Relaxed structures: R-3m LiPb(01-12) on I4/mcm Mo5Si3(110)

4 cells of LiPb(01-12) on 2 of Mo5Si3(110), with [2-1-10] along [001]; the film is strained by −1.6% and −3.3% in the plane and +2.9% along its normal. The learned potential PET-MAD placed the film on the substrate, for up to three pairs of terminations. DFT then relaxed up to 6 Å on each side of the interface, with the rest of the substrate held and the rest of the film rigid, and the same atoms of each slab alone.

The interface (20 Li, 40 Mo, 20 Pb and 24 Si atoms), relaxed in r2SCAN+rVV10:
104
Lattice="4.892 0 0 0 13.6239 0 0 0 38.4" pbc="T T F"
Si 1.218 0.002 6.791
Si 3.665 0.004 6.784
Si 1.219 6.816 6.784
Si 3.664 6.814 6.791
Mo 2.448 2.065 7.819
Si 0.001 3.407 7.805
Mo 2.444 4.755 7.818
Mo 0.002 8.877 7.819
Si 2.447 10.219 7.805
Mo 4.89 11.567 7.818
Mo 4.889 1.036 8.796
Mo 0.001 5.777 8.797
Mo 2.443 7.848 8.796
Mo 2.447 12.589 8.797
Si 2.442 1.108 10.178
Mo 1.218 3.407 10.192
Mo 3.669 3.405 10.192
Si 2.448 5.706 10.179
Si 4.888 7.92 10.178
Mo 1.223 10.217 10.192
Mo 3.664 10.219 10.192
Si 0.002 12.518 10.179
Mo 0 1.003 11.544
Mo 0.001 5.81 11.543
Mo 2.446 7.815 11.544
Mo 2.447 12.622 11.543
Si 0 3.406 12.452
Si 2.446 10.218 12.452
Mo 2.446 2.048 12.577
Mo 2.446 4.764 12.577
Mo 0 8.86 12.577
Mo 0 11.576 12.577
Si 1.223 0 13.579
Si 3.669 0 13.579
Si 1.223 6.812 13.579
Si 3.669 6.812 13.579
Mo 0.013 2.043 14.58
Mo 0.014 4.769 14.58
Mo 2.433 8.855 14.581
Mo 2.433 11.581 14.58
Si 2.448 3.405 14.685
Si 4.891 10.217 14.685
Mo 2.454 1.002 15.649
Mo 2.455 5.807 15.648
Mo 4.884 7.814 15.649
Mo 4.884 12.619 15.648
Mo 3.673 3.405 16.936
Mo 3.665 10.216 16.937
Si 0.01 1.108 16.954
Mo 1.256 3.405 16.979
Si 0.011 5.7 16.955
Si 2.437 7.92 16.954
Mo 1.191 10.217 16.98
Si 2.437 12.512 16.955
Mo 2.479 1.009 18.353
Mo 2.481 5.799 18.354
Mo 4.86 7.822 18.354
Mo 4.858 12.612 18.355
Mo 0.059 2.104 19.211
Mo 0.06 4.706 19.214
Mo 2.388 8.917 19.211
Mo 2.387 11.519 19.215
Si 2.603 3.403 19.319
Si 4.736 10.216 19.32
Pb 1.229 6.807 20.953
Pb 1.222 13.622 20.954
Li 3.472 1.562 21.543
Li 3.461 5.212 21.546
Li 3.872 8.373 21.54
Li 3.882 12.023 21.545
Pb 0.953 3.397 21.754
Pb 1.498 10.208 21.754
Li 1.232 1.554 24.009
Li 1.23 5.194 24.036
Li 1.223 8.371 24.017
Li 1.225 12.003 24.039
Pb 3.64 3.379 24.131
Pb 3.672 6.785 24.148
Pb 3.706 10.191 24.128
Pb 3.675 13.596 24.149
Li 3.666 1.676 26.648
Pb 1.22 3.379 26.648
Li 3.666 5.082 26.648
Pb 1.22 6.785 26.648
Li 3.666 8.488 26.648
Pb 1.22 10.191 26.648
Li 3.666 11.894 26.648
Pb 1.22 13.597 26.648
Li 1.22 1.681 29.149
Li 1.22 5.087 29.149
Li 1.22 8.493 29.149
Li 1.22 11.899 29.149
Pb 3.667 3.384 29.243
Pb 3.667 6.79 29.243
Pb 3.667 10.196 29.243
Pb 3.667 13.602 29.243
Li 3.659 1.685 31.743
Pb 1.211 3.388 31.721
Li 3.659 5.091 31.743
Pb 1.211 6.794 31.721
Li 3.659 8.497 31.743
Pb 1.211 10.2 31.721
Li 3.659 11.903 31.743
Pb 1.211 13.606 31.721

The strained slab of R-3m LiPb(01-12) alone (20 Li and 20 Pb atoms), relaxed in r2SCAN+rVV10:
40
Lattice="4.892 0 0 0 13.6239 0 0 0 24" pbc="T T F"
Li 3.64 1.663 6.781
Li 3.64 5.07 6.781
Li 3.64 8.476 6.782
Li 3.64 11.882 6.782
Pb 1.214 3.367 6.92
Pb 1.214 6.773 6.92
Pb 1.214 10.179 6.92
Pb 1.214 13.585 6.92
Pb 3.811 3.367 9.325
Pb 3.811 6.773 9.325
Pb 3.811 10.179 9.325
Pb 3.811 13.585 9.325
Li 1.4 1.664 9.481
Li 1.4 5.069 9.481
Li 1.401 8.475 9.481
Li 1.4 11.882 9.481
Li 3.672 1.663 11.998
Pb 1.226 3.366 11.998
Li 3.672 5.069 11.998
Pb 1.226 6.772 11.998
Li 3.672 8.475 11.998
Pb 1.226 10.178 11.998
Li 3.672 11.881 11.998
Pb 1.226 13.584 11.998
Li 1.226 1.668 14.499
Li 1.226 5.074 14.499
Li 1.226 8.48 14.499
Li 1.226 11.886 14.499
Pb 3.673 3.371 14.593
Pb 3.673 6.777 14.593
Pb 3.673 10.183 14.593
Pb 3.673 13.589 14.593
Li 3.665 1.672 17.093
Pb 1.217 3.375 17.071
Li 3.665 5.078 17.093
Pb 1.217 6.781 17.071
Li 3.665 8.484 17.093
Pb 1.217 10.187 17.071
Li 3.665 11.89 17.093
Pb 1.217 13.593 17.071

The interface (20 Li, 40 Mo, 20 Pb and 24 Si atoms), relaxed in r2SCAN+rVV10:
104
Lattice="4.892 0 0 0 13.6239 0 0 0 38.4" pbc="T T F"
Si 3.665 0 6.581
Si 1.219 6.812 6.581
Mo 2.473 2.051 7.53
Si 0.009 3.402 7.468
Mo 2.422 4.764 7.534
Mo 0.027 8.863 7.53
Si 2.455 10.214 7.468
Mo 4.868 11.575 7.534
Mo 0.1 1.019 8.445
Mo 2.546 7.831 8.445
Mo 4.795 5.789 8.45
Mo 2.349 12.601 8.45
Si 2.474 1.111 9.842
Mo 1.213 3.414 9.837
Mo 3.679 3.398 9.833
Si 2.417 5.704 9.843
Si 0.029 7.923 9.842
Mo 1.234 10.21 9.833
Mo 3.659 10.226 9.837
Si 4.863 12.516 9.843
Mo 4.891 1.002 11.183
Mo 0.001 5.812 11.183
Mo 2.445 7.814 11.183
Mo 2.447 12.624 11.183
Si 0 3.406 12.099
Si 2.446 10.218 12.099
Mo 2.446 2.048 12.225
Mo 2.446 4.764 12.225
Mo 0 8.86 12.225
Mo 0 11.576 12.225
Si 1.223 0 13.227
Si 3.669 0 13.227
Si 1.223 6.812 13.227
Si 3.669 6.812 13.227
Mo 0 2.048 14.229
Mo 0 4.764 14.229
Mo 2.446 8.86 14.229
Mo 2.446 11.576 14.229
Si 4.879 10.226 14.337
Si 2.437 3.405 14.356
Mo 2.444 1.015 15.296
Mo 2.435 5.8 15.28
Mo 4.886 7.82 15.269
Mo 4.889 12.631 15.289
Si 4.887 1.13 16.641
Mo 1.207 3.412 16.639
Mo 3.645 3.418 16.635
Si 4.857 5.697 16.621
Si 2.441 7.906 16.599
Mo 1.214 10.227 16.581
Mo 3.676 10.212 16.621
Si 2.433 12.513 16.613
Mo 2.482 1.009 18.015
Mo 2.349 5.785 18.031
Mo 0.049 7.845 17.953
Mo 4.848 12.598 17.983
Mo 2.501 8.967 18.849
Si 2.411 3.403 18.95
Mo 2.477 11.581 18.921
Mo 4.878 2.043 18.997
Mo 4.847 4.77 18.953
Si 0.102 10.208 18.963
Si 3.587 6.925 19.864
Si 1.193 13.562 19.941
Li 1.056 7.952 20.859
Li 2.033 5.013 21.032
Li 1.989 1.932 21.24
Pb 3.651 13.223 21.278
Pb 3.515 9.844 21.51
Li 1.064 11.337 21.525
Pb 4.406 3.164 21.73
Pb 4.35 6.162 22.278
Li 4.077 1.207 24.182
Pb 1.691 2.921 24.19
Pb 1.675 9.82 24.223
Li 4.08 11.516 24.234
Li 4.178 8.261 24.343
Pb 1.624 13.192 24.284
Pb 1.825 6.447 24.355
Li 4.124 4.51 24.501
Li 1.873 1.255 26.871
Pb 4.319 2.958 26.871
Li 1.873 4.661 26.871
Pb 4.319 6.364 26.871
Li 1.873 8.067 26.871
Pb 4.319 9.77 26.871
Li 1.873 11.473 26.871
Pb 4.319 13.176 26.871
Li 4.319 1.261 29.371
Li 4.319 4.667 29.371
Li 4.319 8.072 29.371
Li 4.319 11.479 29.371
Pb 1.874 2.963 29.466
Pb 1.874 6.369 29.466
Pb 1.874 9.775 29.466
Pb 1.874 13.181 29.466
Pb 4.31 2.967 31.944
Pb 4.31 6.373 31.944
Pb 4.31 9.779 31.944
Pb 4.31 13.185 31.944
Li 1.866 1.265 31.966
Li 1.866 4.67 31.966
Li 1.866 8.076 31.966
Li 1.866 11.483 31.966

The interface (20 Li, 40 Mo, 20 Pb and 24 Si atoms), relaxed in r2SCAN+rVV10:
104
Lattice="4.892 0 0 0 13.6239 0 0 0 38.4" pbc="T T F"
Si 0.003 3.407 6.734
Si 2.449 10.219 6.734
Mo 2.447 2.183 6.94
Mo 2.45 4.646 6.94
Mo 0.001 8.995 6.94
Mo 0.004 11.458 6.94
Mo 0.003 1.058 7.798
Mo 0.003 5.76 7.798
Mo 2.449 7.87 7.798
Mo 2.449 12.572 7.798
Mo 1.21 3.409 9.146
Mo 3.682 3.406 9.146
Mo 1.236 10.218 9.146
Mo 3.656 10.221 9.146
Si 2.443 1.102 9.15
Si 2.446 5.714 9.152
Si 4.889 7.914 9.15
Si 0 12.526 9.152
Mo 0.001 1.009 10.485
Mo 0.002 5.806 10.483
Mo 2.447 7.821 10.485
Mo 2.448 12.618 10.483
Si 4.891 3.407 11.437
Si 2.445 10.219 11.437
Mo 2.447 2.051 11.527
Mo 2.448 4.763 11.528
Mo 0.001 8.863 11.527
Mo 0.002 11.575 11.528
Si 1.223 0 12.533
Si 3.669 0 12.533
Si 1.223 6.812 12.533
Si 3.669 6.812 12.533
Mo 0 2.048 13.535
Mo 0 4.764 13.535
Mo 2.446 8.86 13.535
Mo 2.446 11.576 13.535
Si 2.446 3.406 13.661
Si 0 10.218 13.661
Mo 2.446 1.005 14.594
Mo 2.446 5.818 14.596
Mo 0 7.799 14.582
Mo 0 12.642 14.58
Mo 1.229 3.412 15.948
Mo 3.663 3.411 15.948
Si 0 5.683 15.945
Si 2.446 7.938 15.926
Mo 1.209 10.224 15.917
Mo 3.683 10.224 15.917
Si 2.446 12.514 15.904
Si 0 1.143 15.95
Mo 2.446 1.024 17.314
Mo 2.446 5.785 17.32
Mo 4.891 7.873 17.254
Mo 0 12.582 17.252
Si 2.446 3.398 18.249
Mo 2.446 11.526 18.199
Mo 0.001 2.056 18.349
Mo 0 4.763 18.319
Mo 2.446 8.941 18.251
Si 0 10.23 18.31
Si 1.228 6.932 19.279
Si 3.663 6.933 19.28
Si 1.225 13.503 19.3
Si 3.667 13.503 19.3
Li 2.445 4.893 20.447
Li 2.446 1.843 20.478
Li 2.442 11.82 21.148
Pb 0 3.251 21.212
Li 2.443 8.301 21.307
Pb 4.889 10.089 21.459
Pb 4.888 6.459 21.778
Pb 4.887 13.345 21.875
Pb 2.446 3.278 23.452
Pb 2.447 10.089 23.828
Li 0.001 1.672 24.182
Pb 2.445 6.674 24.246
Li 0.001 8.451 24.213
Pb 2.446 13.548 24.218
Li 0.001 4.857 24.272
Li 0.002 11.677 24.306
Li 2.427 1.569 26.735
Pb 4.873 3.272 26.735
Li 2.427 4.975 26.735
Pb 4.873 6.678 26.735
Li 2.427 8.381 26.735
Pb 4.873 10.084 26.735
Li 2.427 11.787 26.735
Pb 4.873 13.49 26.735
Li 4.873 1.574 29.235
Li 4.873 4.98 29.235
Li 4.873 8.386 29.235
Li 4.873 11.792 29.235
Pb 2.428 3.277 29.33
Pb 2.428 6.683 29.33
Pb 2.428 10.088 29.33
Pb 2.428 13.495 29.33
Li 2.421 1.578 31.83
Pb 4.864 3.281 31.808
Li 2.421 4.984 31.83
Pb 4.864 6.687 31.808
Li 2.421 8.39 31.83
Pb 4.864 10.093 31.808
Li 2.421 11.796 31.83
Pb 4.864 13.499 31.808
